Relaxed structures: amorphous SiO2/HfO2 with an oxide layer of 50% Ac and 50% Ce

Each slab has the added oxide between SiO2 below and HfO2 above. Learned potentials melted, quenched and relaxed it. DFT then relaxed only its middle, for up to 12 steps.

A slab (Ac4Ce4Hf24O110Si24), relaxed in r2SCAN:
166
Lattice="10.5 0 0 0 10.5 0 0 0 30" pbc="T T F"
O 4.05 3.231 5.308
O 6.595 4.036 5.38
O 1.349 4.02 5.56
O 7.47 6.649 5.571
O 6.12 1.372 5.717
O 5.039 7.69 5.726
O 3.249 5.728 5.791
Si 5.555 2.891 5.893
O 6.96 9.418 5.928
Si 2.902 4.169 6.04
O 9.084 4.483 5.979
Si 7.578 5.099 6.145
Si 6.583 7.89 6.207
O 8.576 0.774 6.399
Si 0.034 3.964 6.545
Si 3.808 7.034 6.555
Si 7.029 0.372 6.654
O 2.605 8.134 6.665
O 0.008 2.388 6.933
O 0.534 10.145 6.897
Si 9.966 0.881 7.209
O 5.448 2.96 7.499
O 2.979 3.756 7.632
Si 1.488 8.949 7.55
O 0.316 5.029 7.736
O 6.995 5.216 7.68
O 6.71 7.757 7.832
O 4.504 6.445 7.929
O 0.514 7.755 8.106
O 6.599 0.377 8.278
Si 6.077 6.374 8.398
Si 4.164 3.02 8.456
O 2.411 9.719 8.636
O 9.461 0.794 8.739
Si 0.559 6.25 8.747
O 3.743 1.508 8.864
Si 7.894 0.77 9.357
O 2.064 6.143 9.466
Si 2.834 0.428 9.625
O 4.467 3.854 9.744
O 7.508 2.252 9.998
O 5.987 6.024 9.988
O 10.028 6.181 10.004
O 1.513 1.066 10.265
O 7.874 10.224 10.6
Si 5.113 4.88 10.753
O 3.794 10.432 10.803
Si 2.668 6.529 10.928
O 3.421 7.922 11.045
Si 6.977 2.606 11.502
O 3.786 5.457 11.53
Si 10.385 5.86 11.558
O 6.034 3.937 11.689
O 0.032 4.251 11.71
O 5.767 9.07 11.656
Si 4.143 9.196 11.767
Si 1.151 0.962 11.868
O 10.107 1.583 11.896
O 1.371 6.491 11.926
Si 6.925 10.16 11.929
O 6.279 1.22 12.029
O 1.086 9.959 12.4
Si 9.83 3.04 12.527
O 8.185 3.099 12.475
O 9.291 6.448 12.546
O 2.097 2.018 12.659
O 3.727 9.444 13.283
O 7.575 9.918 13.38
Ce 2.596 3.905 13.793
O 4.489 2.898 14.064
O 10.204 3.021 14.069
Si 8.775 6.647 14.097
O 7.156 6.916 14.117
Ac 1.52 8.701 14.308
Ce 4.868 0.899 14.52
Ce 8.847 1.119 14.713
O 6.748 1.86 14.738
O 1.511 5.335 14.665
O 9.429 7.983 14.734
Ac 6.565 4.318 15.029
O 8.903 5.303 14.967
O 0.448 0.339 15.116
O 4.319 5.332 15.061
Hf 7.259 8.653 15.28
O 5.426 9.385 15.495
O 1.962 2.61 15.579
O 2.847 0.051 15.787
Si 1.595 1.09 15.992
O 8.105 10.254 16.145
O 8.697 2.47 16.333
Ac 10.497 4.13 16.365
O 3.28 8.029 16.611
O 5.024 1.049 16.827
Ce 3.789 6.017 16.89
O 7.041 7.755 17.03
Hf 4.223 9.738 17.22
O 1.106 1.156 17.523
O 6.228 4.739 17.477
O 1.859 5.161 17.531
Ac 7.182 1.335 17.988
Hf 7.347 8.258 18.88
O 5.566 9.427 18.862
O 3.14 10.381 18.921
O 8.646 6.554 18.984
O 8.451 9.946 19
O 8.301 3.316 19.062
O 3.479 6.249 19.119
O 3.236 3.047 19.204
Hf 7.201 5.027 19.195
Hf 1.842 1.492 19.318
O 0.618 3.227 19.302
Hf 2.03 4.761 19.476
O 6.203 6.869 19.795
O 5.588 1.341 20.242
O 5.706 4.49 20.445
O 0.233 8.447 20.435
O 0.354 1.04 20.514
Hf 4.373 10.17 20.507
Hf 9.519 3.026 20.634
O 0.594 5.429 20.599
Hf 4.533 6.442 20.744
Hf 9.711 6.783 20.721
Hf 9.54 10.024 20.693
Hf 4.531 2.926 20.756
O 8.472 4.829 21.146
O 3.759 8.309 21.097
O 3.123 1.268 21.161
O 8.432 1.392 21.174
O 3.244 4.777 21.226
O 8.22 8.348 21.152
O 4.353 3.074 22.824
O 9.602 3.075 22.819
O 4.351 6.572 22.817
O 9.6 6.573 22.812
O 4.356 10.077 22.823
O 9.604 10.078 22.817
O 1.823 3.075 23.018
O 7.072 3.072 23.016
O 1.819 6.575 23.007
O 7.07 6.574 23.006
O 1.825 10.077 23.017
O 7.072 10.073 23.014
Hf 2.939 1.326 23.308
Hf 8.188 1.323 23.301
Hf 2.936 4.826 23.302
Hf 8.186 4.824 23.295
Hf 2.937 8.324 23.299
Hf 8.186 8.323 23.294
Hf 0.348 3.074 24.407
Hf 5.6 3.073 24.409
Hf 0.347 6.574 24.399
Hf 5.6 6.572 24.402
Hf 0.35 10.073 24.404
Hf 5.601 10.071 24.408
O 1.493 1.325 24.831
O 4.302 1.327 24.788
O 6.745 1.321 24.828
O 9.551 1.326 24.779
O 1.492 4.827 24.825
O 4.301 4.827 24.779
O 6.744 4.825 24.823
O 9.549 4.829 24.775
O 1.494 8.321 24.824
O 4.303 8.322 24.774
O 6.746 8.32 24.824
O 9.552 8.325 24.769

A slab (Ac4Ce4Hf24O110Si24), relaxed in r2SCAN:
166
Lattice="10.5 0 0 0 10.5 0 0 0 30" pbc="T T F"
O 5.556 5.339 5.422
O 2.915 6.08 5.449
O 4.749 7.971 5.543
O 3.831 10.454 5.461
O 6.627 9.704 5.565
O 1.243 9.675 5.696
Si 4.431 6.442 5.927
O 7.293 3.114 5.974
O 9.223 9.119 5.964
Si 5.069 9.499 6.001
O 1.045 4.351 6.083
O 0.517 7.113 6.081
Si 2.395 0.167 6.26
O 1.891 1.73 6.314
Si 1.555 5.878 6.338
O 9.864 2.401 6.386
Si 6.113 4.17 6.42
Si 0.204 8.68 6.473
Si 7.862 9.688 6.642
Si 0.844 2.901 6.819
O 4.822 3.277 6.893
Si 8.362 2.306 6.952
O 8.015 0.734 7.131
O 4.457 6.346 7.542
O 5.171 9.845 7.6
O 2.683 10.059 7.746
O 6.718 4.893 7.759
O 1.917 5.953 7.92
O 7.599 8.615 7.857
O 0.293 8.938 8.08
O 8.348 3.036 8.422
O 0.941 3.118 8.432
Si 4.509 2.993 8.472
Si 3.371 5.82 8.604
Si 4.021 10.445 8.582
O 3.85 1.557 8.671
Si 7.117 3.914 9.003
O 3.652 4.265 9.022
O 5.893 2.902 9.29
Si 7.702 8.427 9.482
Si 10.487 8.903 9.643
O 9.205 7.908 9.807
Si 0.976 3.47 9.995
O 3.506 6.438 10.09
O 6.749 7.288 10.134
O 4.122 9.938 10.113
O 10.019 10.43 10.057
O 7.32 4.737 10.346
O 7.522 9.82 10.33
O 1.955 2.306 10.561
O 1.49 4.928 10.6
O 10.044 3.391 10.722
O 1.085 8.401 10.693
Si 8.771 0.038 11.125
Si 2.913 5.417 11.232
Si 6.942 6.06 11.181
O 8.458 1.511 11.673
O 3.614 4.01 11.716
Si 4.067 10.296 11.713
Si 2.859 2.56 11.88
O 4.004 1.417 11.965
O 5.602 5.999 12.089
O 8.214 6.066 12.206
O 5.393 9.669 12.411
O 9.352 9.745 12.446
O 2.792 9.7 12.495
O 3.017 6.331 12.604
Ce 9.801 2.846 12.709
Ce 0.914 8.789 12.8
O 1.767 2.635 13.088
Si 4.534 6.188 13.32
O 7.41 8.216 13.359
Si 8.376 6.898 13.589
Si 5.922 8.857 13.704
O 9.947 7.293 13.779
O 4.907 7.622 14.062
O 9.255 1.79 14.356
O 4.54 5.019 14.386
O 0.419 10.047 14.534
Ce 8.568 10.084 14.807
O 7.947 6.135 14.921
O 6.351 9.831 14.909
O 0.124 3.99 15.336
Ac 2.545 3.23 15.459
O 7.235 3.066 15.647
Hf 9.06 2.942 16.193
Ac 6.141 5.026 16.335
Ac 10.24 6.403 16.278
O 9.184 8.776 16.286
O 1.6 8.161 16.432
O 2.658 1.109 16.68
Ce 0.874 10.07 16.69
O 9.317 1.031 16.909
O 3.746 4.502 16.903
O 8.638 4.664 17.198
Ac 3.444 7.989 18.206
O 2.055 6.033 18.536
O 2.07 9.995 18.549
Hf 3.327 1.173 18.643
O 2.141 2.932 18.584
O 4.923 6.07 18.635
O 10 2.942 18.726
O 7.504 6.548 18.736
O 4.719 10.11 18.69
O 4.71 2.788 18.781
O 10.093 9.734 18.786
Hf 8.925 1.077 18.949
Hf 3.433 4.542 18.927
O 9.959 6.453 18.858
O 7.526 2.49 19.199
Hf 8.732 4.671 19.209
O 7.564 10.076 19.192
Hf 8.65 8.187 19.318
Hf 0.936 2.881 20.261
Hf 5.944 2.951 20.34
Hf 0.97 6.319 20.275
Hf 6.075 6.389 20.28
O 1.984 8.071 20.293
Hf 0.981 9.812 20.326
Hf 5.869 9.757 20.305
O 2.11 1.127 20.398
O 7.207 4.665 20.489
O 2.049 4.563 20.58
O 9.992 1.096 20.708
O 4.71 4.609 20.747
O 4.743 8.077 20.665
O 7.233 8.104 20.684
O 5.104 1.109 20.829
O 10.032 4.609 20.772
O 9.986 8.143 20.825
O 0.691 2.853 22.442
O 5.941 2.853 22.44
O 0.692 6.354 22.444
O 5.942 6.355 22.441
O 0.695 9.848 22.446
O 5.942 9.851 22.442
O 3.414 2.861 22.635
O 8.664 2.852 22.634
O 3.413 6.364 22.637
O 8.665 6.356 22.638
O 3.414 9.859 22.637
O 8.666 9.853 22.637
Hf 4.529 1.109 22.923
Hf 9.78 1.104 22.924
Hf 4.529 4.612 22.923
Hf 9.779 4.605 22.924
Hf 4.532 8.111 22.926
Hf 9.783 8.105 22.929
Hf 1.944 2.86 24.026
Hf 7.192 2.853 24.024
Hf 1.944 6.36 24.029
Hf 7.194 6.354 24.026
Hf 1.946 9.858 24.03
Hf 7.195 9.853 24.026
O 0.648 1.11 24.399
O 3.09 1.111 24.448
O 5.897 1.108 24.398
O 8.339 1.103 24.448
O 0.648 4.61 24.399
O 3.09 4.611 24.45
O 5.898 4.608 24.398
O 8.339 4.602 24.447
O 0.652 8.104 24.405
O 5.902 8.105 24.4
O 3.096 8.112 24.456
O 8.344 8.105 24.454

A slab (Ac4Ce4Hf24O110Si24), relaxed in r2SCAN:
166
Lattice="10.5 0 0 0 10.5 0 0 0 29" pbc="T T F"
O 7.792 6.409 5.178
O 9.318 0.576 5.291
O 6.5 4.325 5.331
O 5.131 6.697 5.286
O 0.735 9.336 5.315
O 4.4 3.028 5.368
O 9.634 3.344 5.461
O 7.236 1.981 5.616
O 1.735 3.892 5.553
O 2.828 7.731 5.575
O 10.344 5.91 5.669
Si 6.416 5.857 5.752
Si 5.953 2.95 5.932
O 9.013 8.357 5.931
Si 8.843 1.992 5.951
Si 9.833 9.723 6.027
Si 0.259 4.372 6.072
Si 9.035 6.769 6.133
Si 2.049 9.017 6.173
Si 3.193 3.701 6.281
O 2.794 10.474 6.28
Si 3.943 6.858 6.388
O 3.531 5.275 6.762
O 3.059 2.506 7.403
O 6.294 5.914 7.382
O 9.304 1.963 7.52
O 5.747 2.725 7.521
Si 2.815 0.906 7.633
O 4.352 7.884 7.624
O 9.842 10.011 7.628
O 0.318 4.396 7.699
O 8.743 6.346 7.706
O 1.593 8.544 7.655
O 1.346 0.961 8.324
Si 10.226 0.905 8.354
O 3.918 0.04 8.518
Si 7.461 5.685 8.484
O 7.516 4.09 8.801
Si 4.193 8.924 8.874
Si 6.167 3.204 8.96
O 1.684 6.214 8.99
Si 1.594 7.811 9.091
Si 0.89 4.766 9.215
O 4.942 4.066 9.585
O 7.194 6.569 9.813
O 2.947 8.409 9.816
O 5.494 8.652 9.784
O 9.714 1.102 9.86
O 6.462 1.929 9.898
O 1.69 3.578 9.883
O 0.327 8.334 9.936
O 10.261 5.228 10.364
Si 6.079 7.388 10.661
O 4.928 6.235 11.035
Si 4.951 4.592 11.14
Si 9.396 0.921 11.425
Si 6.513 2.221 11.496
Si 10.456 8.582 11.49
Ac 2.46 2.201 11.731
O 6.365 3.86 11.691
O 9.405 9.812 11.653
Si 10.282 5.67 11.924
O 7.977 1.597 11.971
O 3.748 4.131 12.034
O 9.679 7.221 12.019
O 6.409 7.949 12.097
O 5.38 1.439 12.305
O 10.491 1.704 12.295
O 1.244 8.866 12.391
O 1.297 5.78 12.619
O 9.332 4.793 12.887
Ac 3.642 7.796 13.091
O 1.562 3.392 13.696
O 2.393 0.53 13.767
O 7.816 9.582 13.868
Si 1.799 4.964 13.992
Ac 7.754 7.165 14.004
Ce 6.521 0.47 14.123
Ce 9.744 2.938 14.157
O 4.562 9.778 14.442
O 3.237 5.547 14.468
Ce 0.694 9.559 14.608
O 5.41 7.138 14.722
O 7.811 2.424 14.939
O 2.003 8.024 14.933
Si 3.453 0.351 14.971
O 9.946 0.924 14.966
O 0.775 5.196 15.227
O 4.386 1.681 15.26
O 9.744 8.083 15.304
O 8.695 5.697 15.89
O 5.964 4.681 16.082
Hf 4.45 6.104 16.059
O 6.997 0.059 16.299
O 2.553 10.401 16.259
Hf 10.469 6.547 16.411
Hf 8.785 0.994 16.715
Hf 4.91 2.951 16.69
O 9.349 2.921 16.997
Hf 7.816 4.309 16.987
O 3.739 4.511 17.319
O 0.063 0.273 17.456
O 4.085 7.384 17.506
O 6.636 2.635 17.64
O 0.746 7.972 17.787
O 7.132 7.855 17.939
Hf 1.746 9.754 18.056
O 3.899 2.146 18.152
O 10.457 5.538 18.201
Ce 6.157 9.645 18.161
O 8.099 0.625 18.634
O 7.631 5.088 18.716
O 3.805 9.719 18.723
Ac 0.345 2.523 19.039
Hf 3.812 4.4 19.379
O 1.8 0.606 19.497
Hf 3.818 7.526 19.494
Hf 7.133 2.089 19.646
O 2.445 5.895 19.561
O 5.154 5.881 19.615
Hf 7.179 6.78 19.62
Hf 0.471 6.913 19.555
O 5.731 0.571 19.794
Hf 3.739 1.099 19.802
O 9.077 7.6 20.005
O 1.95 8.384 20.026
O 2.408 3.122 20.142
O 5.381 3.15 20.144
O 5.675 8.305 20.094
O 8.856 3.001 20.154
O 0.296 1.811 21.764
O 3.794 1.812 21.764
O 7.295 1.813 21.766
O 0.296 7.063 21.756
O 3.797 7.064 21.756
O 7.298 7.064 21.758
O 0.297 4.338 21.954
O 3.793 4.338 21.951
O 7.295 4.34 21.953
O 0.296 9.59 21.954
O 3.801 9.591 21.953
O 7.299 9.592 21.95
Hf 2.045 3.221 22.246
Hf 5.544 3.224 22.243
Hf 9.045 3.223 22.245
Hf 2.049 8.475 22.236
Hf 5.549 8.475 22.237
Hf 9.047 8.474 22.239
Hf 0.297 0.558 23.348
Hf 3.799 0.558 23.347
Hf 7.298 0.559 23.347
Hf 0.297 5.811 23.341
Hf 3.795 5.811 23.339
Hf 7.296 5.811 23.341
O 2.044 1.851 23.722
O 5.542 1.856 23.72
O 9.048 1.854 23.72
O 2.045 7.104 23.709
O 5.546 7.106 23.711
O 9.049 7.104 23.713
O 2.047 4.661 23.771
O 5.544 4.665 23.765
O 9.045 4.663 23.768
O 2.049 9.909 23.767
O 5.551 9.912 23.769
O 9.045 9.91 23.772

A slab (Ac4Ce4Hf24O110Si24), relaxed in r2SCAN:
166
Lattice="10.5 0 0 0 10.5 0 0 0 30" pbc="T T F"
O 3.676 7.601 5.4
O 3.082 10.198 5.534
O 5.307 5.463 5.615
O 2.122 2.226 5.696
O 2.661 4.949 5.69
O 0.123 4.007 5.892
O 5.762 9.239 5.907
Si 3.829 6.07 5.997
O 0.396 0.261 6.125
O 7.866 4.524 6.149
O 7.292 7.121 6.14
Si 4.127 9.036 6.079
O 8.884 2.026 6.25
O 8.358 9.813 6.204
Si 1.979 0.696 6.272
Si 1.704 3.715 6.253
Si 6.698 5.622 6.496
Si 9.169 3.607 6.574
Si 7.172 8.71 6.573
Si 9.377 0.523 6.702
O 3.804 6.419 7.58
O 4.008 9.13 7.696
O 2.336 0.606 7.867
O 1.901 3.538 7.856
O 6.119 5.39 8.048
O 9.402 3.874 8.159
O 7.287 8.563 8.207
O 9.405 0.626 8.329
O 8.967 6.445 8.443
Si 3.455 10.267 8.691
Si 4.685 5.792 8.771
Si 9.754 5.168 9.064
O 0.86 5.498 9.116
Si 8.414 7.812 9.117
O 4.608 0.813 9.214
Si 2.001 4.35 9.222
O 3.592 4.645 9.252
O 9.39 8.974 9.635
Si 9.136 0.092 9.822
O 2.783 9.572 9.989
O 7.811 0.96 10.091
O 5.053 6.182 10.294
Si 4.906 1.822 10.432
O 5.612 3.371 10.384
O 7.669 7.244 10.493
O 1.635 3.55 10.568
O 9.363 4.716 10.564
O 3.466 2 11.055
O 9.999 0.469 11.176
Si 5.194 4.797 11.199
O 5.896 1.204 11.549
Ce 7.931 2.637 11.487
Si 2.908 9.281 11.617
Si 2.644 3.166 11.782
O 4.482 9.57 11.949
O 3.813 4.404 12.048
O 6.584 5.196 11.97
Si 7.522 6.633 12.002
O 2.481 7.82 12.073
Si 9.916 4.976 12.168
O 0.942 5.23 12.461
O 2.105 10.404 12.484
O 8.982 6.235 12.569
Si 5.27 0.242 12.734
Si 9.471 0.27 12.749
O 9.29 3.637 12.8
O 8.216 1.276 12.965
O 8.873 9.296 13.001
O 1.985 2.545 13.099
O 6.926 7.604 13.122
Si 1.717 0.972 13.649
O 4.403 1.214 13.61
Ce 2.633 6.167 13.671
O 6.332 10.005 13.667
O 0.106 0.764 13.753
Si 7.537 8.918 13.918
O 4.095 7.137 14.534
O 2.315 0.768 15.108
O 5.323 4.153 15.065
O 2.581 4.819 15.304
Ce 4.147 2.602 15.468
O 7.802 9.005 15.465
Ac 3.997 9.448 15.541
O 5.144 0.838 16.259
O 6.974 6.165 16.355
O 0.493 6.187 16.744
Ac 8.925 4.76 16.777
Ce 5.154 5.777 16.752
Ac 7.387 0.386 17.15
O 4.279 7.844 17.147
O 7.558 2.793 17.272
O 0.521 3.436 17.288
O 3.772 3.673 17.343
Hf 1.883 4.848 17.253
Ac 0.396 7.968 18.52
O 2.559 6.448 18.626
O 8.807 6.622 18.806
O 8.768 9.382 18.824
O 9.199 1.488 18.948
O 2.446 9.317 18.889
O 2.198 1.583 18.984
O 5.671 1.579 18.99
O 5.746 6.753 18.99
O 5.819 9.344 18.963
O 9.146 4.049 19.123
O 5.722 4.137 19.054
O 2.103 4.049 19.211
Hf 3.999 8.002 19.222
Hf 0.409 2.707 19.342
Hf 3.936 2.761 19.347
Hf 7.397 2.805 19.358
Hf 7.377 7.941 19.476
Hf 2.189 0.114 20.485
Hf 9.206 0.105 20.528
O 0.454 6.488 20.459
Hf 5.662 0.171 20.565
Hf 5.68 5.416 20.613
Hf 9.181 5.441 20.586
Hf 2.197 5.478 20.604
O 7.439 1.256 20.745
O 0.44 1.261 20.785
O 3.927 1.279 20.792
O 3.922 6.589 20.78
O 0.394 9.289 20.875
O 0.367 3.992 21.036
O 3.963 4.014 20.995
O 7.409 4.037 21.033
O 7.425 6.564 20.957
O 4.003 9.251 20.965
O 7.441 9.235 21.053
O 2.182 5.154 22.682
O 5.684 5.157 22.684
O 9.173 5.156 22.686
O 2.18 10.403 22.678
O 5.68 10.406 22.672
O 9.171 10.405 22.675
O 2.184 2.626 22.871
O 5.681 2.629 22.876
O 9.179 2.629 22.874
O 2.183 7.876 22.874
O 5.686 7.875 22.877
O 9.182 7.875 22.874
Hf 0.432 3.742 23.163
Hf 3.933 3.742 23.165
Hf 7.43 3.745 23.168
Hf 0.431 8.99 23.159
Hf 3.935 8.989 23.158
Hf 7.432 8.991 23.158
Hf 2.182 1.153 24.261
Hf 5.681 1.151 24.261
Hf 9.178 1.155 24.26
Hf 2.183 6.405 24.266
Hf 5.684 6.404 24.271
Hf 9.181 6.406 24.27
O 0.433 5.108 24.638
O 3.933 5.108 24.64
O 7.429 5.109 24.648
O 0.424 10.358 24.631
O 3.934 10.355 24.631
O 7.427 10.358 24.632
O 0.433 2.299 24.683
O 3.929 2.298 24.69
O 7.43 2.3 24.69
O 3.933 7.55 24.688
O 0.433 7.551 24.688
O 7.435 7.553 24.692

A slab (Ac4Ce4Hf24O110Si24), relaxed in r2SCAN:
166
Lattice="10.5 0 0 0 10.5 0 0 0 30" pbc="T T F"
O 2.317 4.683 5.282
O 10.159 4.002 5.444
O 4.77 3.497 5.475
O 4.715 6.122 5.552
O 7.372 3.883 5.834
Si 3.841 4.795 5.874
O 1.594 2.268 6.056
Si 1.159 3.825 6.07
O 6.919 7.622 6.086
O 6.469 1.469 6.307
O 2.811 0.039 6.428
Si 6.066 3.047 6.358
Si 8.874 3.632 6.396
O 8.157 9.908 6.429
Si 5.41 7.195 6.562
O 4.389 8.449 6.63
O 8.982 2.022 6.689
O 9.612 7.793 6.843
Si 7.846 0.887 6.985
Si 8.081 8.376 6.97
Si 2.26 1.358 7.204
Si 3.17 9.232 7.321
O 3.602 4.779 7.473
O 1.856 8.238 7.488
O 1.033 4.197 7.657
O 8.996 4.578 7.718
O 5.712 3.369 7.93
O 3.384 2.216 8.017
Si 0.318 7.854 7.963
O 5.585 6.609 8.077
O 1.217 0.791 8.307
Si 4.162 3.597 8.416
O 7.567 8.204 8.529
O 7.768 0.681 8.57
Si 10.361 4.846 8.571
O 0.245 6.421 8.737
O 3.718 9.927 8.697
O 10.392 9.069 8.94
Si 6.427 7.352 9.246
Si 0.44 0 9.503
Si 8.212 1.364 9.938
O 7.798 2.894 9.875
O 4.199 3.969 9.982
O 9.817 1.057 10.07
O 10.113 4.339 10.075
O 5.5 8.36 10.093
Si 4.376 9.524 10.121
O 7.214 6.462 10.298
O 5.051 0.398 10.537
O 1.165 10.219 10.948
Ce 8.056 4.624 11.005
O 7.521 0.72 11.248
O 3.348 8.933 11.204
Si 4.071 3.228 11.441
O 2.753 2.366 11.475
Si 5.979 0.922 11.756
O 5.517 2.501 11.792
Si 2.087 9.416 12.088
Ac 0.681 2.085 12.491
O 6.29 5.726 12.632
O 8.887 3.586 12.738
O 4.022 4.32 12.682
O 8.952 6.184 12.693
Ce 7.39 7.91 12.81
O 1.491 8.203 12.962
O 5.768 0.105 13.093
O 2.369 10.495 13.261
O 8.778 9.561 13.406
Si 5.285 4.916 13.569
Si 9.338 4.904 13.626
O 0.429 4.673 13.736
O 6.116 3.714 14.348
O 2.179 2.518 14.481
O 6.635 7.807 14.512
O 10.28 1.008 14.642
O 4.472 5.66 14.758
Si 9.397 10.125 14.773
Ac 4.225 0.729 14.862
Ce 2.252 4.84 14.902
Hf 1.881 8.69 14.928
O 8.467 4.939 15.008
O 3.865 8.887 15.281
Si 7.242 3.963 15.516
O 10.274 8.909 15.489
O 2.011 6.784 15.584
O 7.888 2.559 15.908
O 8.319 10.292 16.021
O 1.927 10.458 16.024
Hf 1.19 1.768 16.103
O 1.164 3.851 16.492
Ac 5.261 7.247 16.48
O 6.473 4.646 16.79
O 3.29 1.971 17.023
O 7.428 7.664 17.229
Hf 9.024 8.635 17.291
Hf 7.855 1.282 17.407
O 5.77 1.353 17.352
O 10.136 1.448 17.591
O 10.449 7.205 17.681
Si 4.452 1.885 18.136
Ac 0.302 4.773 18.506
O 7.633 10.064 18.588
O 7.721 2.753 18.847
Hf 6.543 4.526 18.805
O 8.211 5.565 18.852
O 2.344 6.424 18.867
O 10.066 9.435 18.94
O 4.622 3.302 19.041
O 5.265 6.063 19.06
O 2.083 9.722 19.094
O 1.6 2.574 19.209
Hf 0.951 7.959 19.234
Hf 0.577 0.733 19.257
O 4.081 1.005 19.504
O 5.098 9.015 20.203
O 10.347 6.86 20.415
Hf 6.985 9.621 20.375
Hf 3.041 2.646 20.505
Ce 3.695 6.261 20.458
O 9.811 1.239 20.579
Hf 3.353 9.826 20.622
O 9.695 4.21 20.666
Hf 8.608 6.055 20.736
Hf 8.473 2.64 20.752
O 7.082 4.415 21.049
O 2.354 8.029 21.047
O 2.492 4.483 21.052
O 7.483 7.816 21.102
O 2.113 0.923 21.175
O 7.087 0.953 21.181
O 3.285 2.669 22.807
O 8.536 2.666 22.81
O 3.281 6.176 22.805
O 8.533 6.165 22.809
O 3.287 9.668 22.802
O 8.539 9.661 22.811
O 0.76 2.669 22.998
O 6.013 2.668 23.004
O 0.757 6.17 22.998
O 6.008 6.168 23.001
O 0.762 9.668 22.997
O 6.013 9.667 23.003
Hf 1.878 0.918 23.288
Hf 7.128 0.917 23.296
Hf 1.874 4.421 23.289
Hf 7.125 4.419 23.295
Hf 1.877 7.919 23.287
Hf 7.126 7.917 23.294
Hf 4.541 2.667 24.391
Hf 9.793 2.666 24.391
Hf 4.538 6.169 24.389
Hf 9.79 6.167 24.391
Hf 4.54 9.666 24.388
Hf 9.795 9.665 24.39
O 0.442 0.916 24.811
O 3.249 0.92 24.759
O 5.689 0.917 24.817
O 8.502 0.919 24.766
O 0.439 4.418 24.814
O 3.245 4.423 24.76
O 5.686 4.418 24.817
O 8.499 4.419 24.765
O 0.441 7.918 24.814
O 3.248 7.924 24.76
O 5.689 7.915 24.816
O 8.499 7.916 24.767
